Relaxed structures from a DFT study of a free-standing (-101) film of 8 cation layers cut from monoclinic (P21/c) HfO2; with 5 H2O taken up on each face per 35 Å² cell

They can include metastable forms, forms that only their symmetry keeps from distorting, and reference structures, such as a clean host or a free molecule. Many lattices were held, and may come from another functional. Learned potentials proposed many of the starting structures, and made any amorphous part.

A film (20 H, 16 Hf and 42 O atoms), relaxed in r2SCAN+rVV10:
78
Lattice="5.1829 0 0 0 6.6928 0 0 0 36.4" pbc="T T F"
H 0.644 6.553 7.006
H 3.135 0.422 7.056
O 4.052 0.689 7.282
O 1.545 6.485 7.353
H 3.956 1.561 7.728
H 3.164 3.423 7.794
H 1.546 5.818 8.081
H 1.103 1.518 8.188
O 1.137 2.48 8.359
H 0.193 2.786 8.432
O 3.725 3.177 8.54
H 4.252 6.337 8.529
H 4.055 4.751 8.92
O 4.241 5.673 9.276
O 1.715 4.837 9.557
H 0.767 5 9.688
Hf 2.4 2.744 10.257
O 1.399 0.854 10.445
O 3.821 1.302 10.72
Hf 2.801 6.147 10.903
O 3.488 4.134 11.332
O 0.884 3.063 11.576
Hf 0.207 1.113 12.141
O 1.267 5.796 12.346
O 3.952 6.266 12.66
Hf 4.954 4.302 12.773
O 4.326 2.391 13.386
O 1.738 1.278 13.549
Hf 2.349 6.05 14.221
O 1.317 4.074 14.339
O 3.819 4.543 14.607
Hf 2.788 2.57 14.728
O 3.407 0.64 15.398
O 0.81 6.241 15.53
Hf 0.192 4.301 16.173
O 1.232 2.333 16.306
O 3.91 2.806 16.576
Hf 4.949 0.841 16.724
O 4.332 5.592 17.371
O 1.74 4.506 17.492
Hf 2.358 2.565 18.137
O 1.321 0.598 18.282
O 3.825 1.072 18.554
Hf 2.785 5.796 18.69
O 3.4 3.854 19.335
O 0.81 2.765 19.457
Hf 0.197 0.833 20.126
O 1.231 5.555 20.252
O 3.913 6.024 20.522
Hf 4.947 4.053 20.64
O 4.339 2.125 21.32
O 1.754 1.013 21.445
Hf 2.358 5.795 22.094
O 1.363 3.833 22.191
O 3.856 4.301 22.507
Hf 2.785 2.3 22.681
O 3.46 0.364 23.303
O 0.859 5.946 23.483
O 1.145 2.075 24.043
Hf 0.19 3.953 23.971
O 3.893 2.618 24.471
Hf 4.975 0.653 24.607
H 2.647 3.602 25.245
O 4.496 5.296 25.353
O 1.831 4.117 25.484
H 2.061 5.051 25.655
O 1.537 0.15 26.107
H 2.44 0.572 26.11
H 4.291 5.131 26.284
O 4.039 0.948 26.507
H 3.917 1.891 26.652
H 1.315 0.018 27.049
H 3.903 6.517 27.611
O 3.913 5.655 28.132
H 3.024 5.578 28.513
H 0.27 5.863 28.752
O 1.207 6.178 28.837
H 1.156 0.266 29.394

A film (20 H, 16 Hf and 42 O atoms), relaxed in r2SCAN+rVV10:
78
Lattice="5.1829 0 0 0 6.6928 0 0 0 35.5" pbc="T T F"
H 3.147 0.427 7.048
H 0.659 6.558 7.01
O 4.065 0.696 7.265
O 1.558 6.497 7.362
H 3.972 1.567 7.711
H 3.177 3.431 7.793
H 1.562 5.827 8.088
H 1.118 1.526 8.193
O 1.151 2.488 8.363
H 0.207 2.793 8.435
O 3.74 3.186 8.538
H 4.267 6.345 8.522
H 4.07 4.761 8.916
O 4.257 5.684 9.27
O 1.733 4.846 9.558
H 0.785 5.007 9.69
Hf 2.42 2.753 10.257
O 1.42 0.863 10.445
O 3.842 1.311 10.721
Hf 2.822 6.157 10.903
O 3.509 4.143 11.331
O 0.904 3.072 11.576
Hf 0.228 1.122 12.142
O 1.287 5.806 12.346
O 3.973 6.275 12.66
Hf 4.975 4.311 12.773
O 4.349 2.4 13.389
O 1.763 1.288 13.547
Hf 2.37 6.06 14.221
O 1.34 4.084 14.337
O 3.841 4.553 14.607
Hf 2.809 2.58 14.728
O 3.424 0.649 15.402
O 0.826 6.252 15.524
Hf 0.214 4.311 16.172
O 1.253 2.344 16.303
O 3.932 2.817 16.575
Hf 4.971 0.853 16.722
O 4.36 5.601 17.376
O 1.77 4.518 17.48
Hf 2.378 2.576 18.135
O 1.344 0.61 18.276
O 3.845 1.084 18.551
Hf 2.806 5.808 18.683
O 3.41 3.864 19.343
O 0.819 2.782 19.443
Hf 0.22 0.846 20.119
O 1.247 5.564 20.241
O 3.933 6.037 20.517
Hf 4.962 4.064 20.642
O 4.375 2.131 21.326
O 1.789 1.035 21.42
Hf 2.376 5.804 22.071
O 1.372 3.845 22.194
O 3.862 4.315 22.503
Hf 2.812 2.321 22.675
O 3.449 0.363 23.298
O 0.843 5.988 23.432
Hf 0.245 3.975 23.983
O 1.213 2.078 24.06
O 3.969 2.588 24.432
Hf 4.997 0.681 24.541
H 3.444 5.17 25.289
H 2.378 3.522 25.394
O 4.404 5.321 25.371
O 1.756 4.268 25.46
H 1.613 5.866 25.98
O 1.361 0.117 26.139
H 2.197 0.613 26.183
O 4.027 1.06 26.561
H 4.111 2.012 26.926
H 4.374 4.108 26.869
H 4.409 0.457 27.211
H 1.618 4.203 27.188
O 4.244 3.423 27.559
H 3.359 3.631 27.957
O 1.775 4.15 28.159
H 0.961 3.752 28.49

A film (20 H, 16 Hf and 42 O atoms), relaxed in r2SCAN+rVV10:
78
Lattice="5.1829 0 0 0 6.6928 0 0 0 37.1" pbc="T T F"
H 3.752 3.195 7.019
O 3.802 3.971 7.582
H 2.865 4.284 7.669
H 0.435 4.563 7.909
O 1.324 4.483 8.287
H 1.315 3.619 8.806
H 3.91 3.422 9.367
H 1.332 1.547 9.76
O 1.452 2.491 9.909
H 1.704 5 10.135
H 5.036 2.864 10.304
O 4.133 3.286 10.309
H 4.658 5.079 10.761
O 4.428 6.014 10.931
O 1.911 4.834 11.066
H 0.061 6.529 11.171
Hf 2.389 2.784 11.81
O 1.308 0.819 11.946
O 3.742 1.363 12.374
Hf 2.788 6.176 12.447
O 3.456 4.183 12.934
O 0.873 3.073 13.113
Hf 0.2 1.137 13.736
O 1.271 5.829 13.91
O 3.96 6.297 14.226
Hf 4.956 4.335 14.323
O 4.354 2.425 14.974
O 1.755 1.313 15.096
Hf 2.362 6.077 15.776
O 1.329 4.107 15.894
O 3.829 4.576 16.165
Hf 2.794 2.606 16.291
O 3.406 0.671 16.962
O 0.811 6.277 17.076
Hf 0.2 4.335 17.726
O 1.239 2.367 17.86
O 3.918 2.841 18.134
Hf 4.957 0.875 18.278
O 4.347 5.624 18.932
O 1.756 4.541 19.036
Hf 2.364 2.6 19.693
O 1.329 0.634 19.833
O 3.831 1.106 20.108
Hf 2.792 5.831 20.24
O 3.397 3.888 20.899
O 0.807 2.805 21.003
Hf 0.206 0.87 21.676
O 1.233 5.587 21.799
O 3.919 6.06 22.074
Hf 4.948 4.088 22.2
O 4.358 2.155 22.881
O 1.773 1.058 22.98
Hf 2.362 5.827 23.629
O 1.358 3.868 23.753
O 3.847 4.339 24.062
Hf 2.798 2.345 24.234
O 3.438 0.388 24.853
O 0.834 6.01 24.996
Hf 0.231 3.998 25.543
O 1.2 2.102 25.62
O 3.956 2.612 25.99
Hf 4.982 0.705 26.1
H 3.425 5.196 26.847
O 4.385 5.346 26.926
H 2.352 3.544 26.969
O 1.728 4.288 27.035
H 1.591 5.889 27.549
O 1.341 0.141 27.706
H 2.179 0.635 27.749
O 4.007 1.084 28.117
H 4.369 4.13 28.424
H 4.097 2.036 28.482
H 4.391 0.48 28.767
H 1.609 4.236 28.771
O 4.24 3.445 29.114
H 3.361 3.66 29.519
O 1.778 4.189 29.74
H 0.972 3.785 30.081
